Relaxed surfaces of TaC4Zr2N2Hf3 (Pmma)

Miller indices refer to the conventional cell with roughly a = 4.6 Å, b = 4.6 Å, c = 13.7 Å. A slab's termination, or an adsorbate's site, needn't be the most stable one. Unless it was free, the lattice is the bulk crystal's, which may come from another functional.

A (001) slab (8 C, 6 Hf, 4 N, 2 Ta and 4 Zr atoms), relaxed in r2SCAN:
24
Lattice="4.5879 0 0 0 4.5871 0 0 0 26.479" pbc="T T F"
N 0 1.147 7.52
N 2.294 3.44 7.508
Zr 2.294 1.147 7.604
Zr 0 3.44 7.631
C 2.294 1.147 9.752
C 0 3.44 9.793
Hf 0 1.147 9.88
Hf 2.294 3.44 9.859
C 0 1.147 12.13
Hf 2.294 1.147 12.129
Ta 0 3.44 12.108
C 2.294 3.44 12.114
C 0 3.44 14.349
Ta 0 1.147 14.372
C 2.294 1.147 14.365
Hf 2.294 3.44 14.35
Hf 2.294 1.147 16.62
Hf 0 3.44 16.599
C 0 1.147 16.686
C 2.294 3.44 16.727
Zr 0 1.147 18.848
Zr 2.294 3.44 18.875
N 2.294 1.147 18.971
N 0 3.44 18.959

A (001) slab with CO added as an adsorbate (17 C, 12 Hf, 8 N, 1 O, 4 Ta and 8 Zr atoms), relaxed in r2SCAN with the first 24 atoms held:
50
Lattice="4.5879 4.5871 0 -4.5879 4.5871 0 0 0 26.479" pbc="T T F"
N 0 1.147 6.27
N -2.294 3.44 6.258
N 2.294 3.44 6.258
N 0 5.734 6.27
Zr 0 3.44 6.381
Zr -2.294 5.734 6.354
Zr 2.294 5.734 6.354
Zr 0 8.027 6.381
C 0 3.44 8.543
C -2.294 5.734 8.502
C 2.294 5.734 8.502
C 0 8.027 8.543
Hf 0 1.147 8.63
Hf -2.294 3.44 8.609
Hf 2.294 3.44 8.609
Hf 0 5.734 8.63
C 0 1.147 10.88
C -2.294 3.44 10.864
Ta 0 3.44 10.858
C 2.294 3.44 10.864
Hf -2.294 5.734 10.879
C 0 5.734 10.88
Hf 2.294 5.734 10.879
Ta 0 8.027 10.858
Hf -2.294 3.44 13.106
C 0 3.443 13.103
Hf 2.294 3.44 13.106
C -2.288 5.734 13.123
Ta 0 5.733 13.131
C 2.288 5.734 13.123
C 0 8.024 13.103
Ta 0 1.147 13.15
C -0.001 1.146 15.397
Hf -0.001 3.425 15.374
Hf -2.311 5.733 15.392
C -0.001 5.733 15.421
Hf 2.309 5.733 15.391
Hf -0.001 8.041 15.374
C -2.294 3.44 15.488
C 2.293 3.44 15.488
Zr -2.295 3.439 17.643
Zr 2.293 3.439 17.643
Zr -0.001 5.733 17.589
Zr -0.001 1.146 17.692
N -0.001 3.467 17.696
N -2.268 5.733 17.709
N 2.267 5.733 17.709
N -0.001 7.999 17.694
C 0.015 1.127 20.063
O 0.026 1.108 21.207

A (001) slab with CO added as an adsorbate (17 C, 12 Hf, 8 N, 1 O, 4 Ta and 8 Zr atoms), relaxed in r2SCAN with the first 24 atoms held:
50
Lattice="4.5879 4.5871 0 -4.5879 4.5871 0 0 0 26.479" pbc="T T F"
N 0 1.147 6.27
N -2.294 3.44 6.258
N 2.294 3.44 6.258
N 0 5.734 6.27
Zr 0 3.44 6.381
Zr -2.294 5.734 6.354
Zr 2.294 5.734 6.354
Zr 0 8.027 6.381
C 0 3.44 8.543
C -2.294 5.734 8.502
C 2.294 5.734 8.502
C 0 8.027 8.543
Hf 0 1.147 8.63
Hf -2.294 3.44 8.609
Hf 2.294 3.44 8.609
Hf 0 5.734 8.63
C 0 1.147 10.88
C -2.294 3.44 10.864
Ta 0 3.44 10.858
C 2.294 3.44 10.864
Hf -2.294 5.734 10.879
C 0 5.734 10.88
Hf 2.294 5.734 10.879
Ta 0 8.027 10.858
Ta 0 1.145 13.107
Hf -2.294 3.44 13.101
C 0 3.439 13.084
Hf 2.293 3.439 13.103
C -2.295 5.734 13.133
Ta 0.001 5.734 13.107
C 2.294 5.734 13.125
C 0 8.023 13.111
C -0.001 1.137 15.433
Hf -0.005 3.436 15.355
Hf -2.285 5.728 15.4
Hf 2.281 5.738 15.395
Hf -0.003 8.015 15.356
C -2.305 3.439 15.494
C 2.299 3.437 15.493
C 0.002 5.736 15.462
N 0.037 3.367 17.451
Zr -0.027 1.136 17.628
N 2.326 5.751 17.647
Zr 2.317 3.459 17.724
Zr 0.001 5.687 17.727
N -2.333 5.78 17.715
Zr -2.3 3.444 17.754
N -0.001 8.019 17.761
C -0.295 3.563 18.822
O 0.816 4.067 19.422
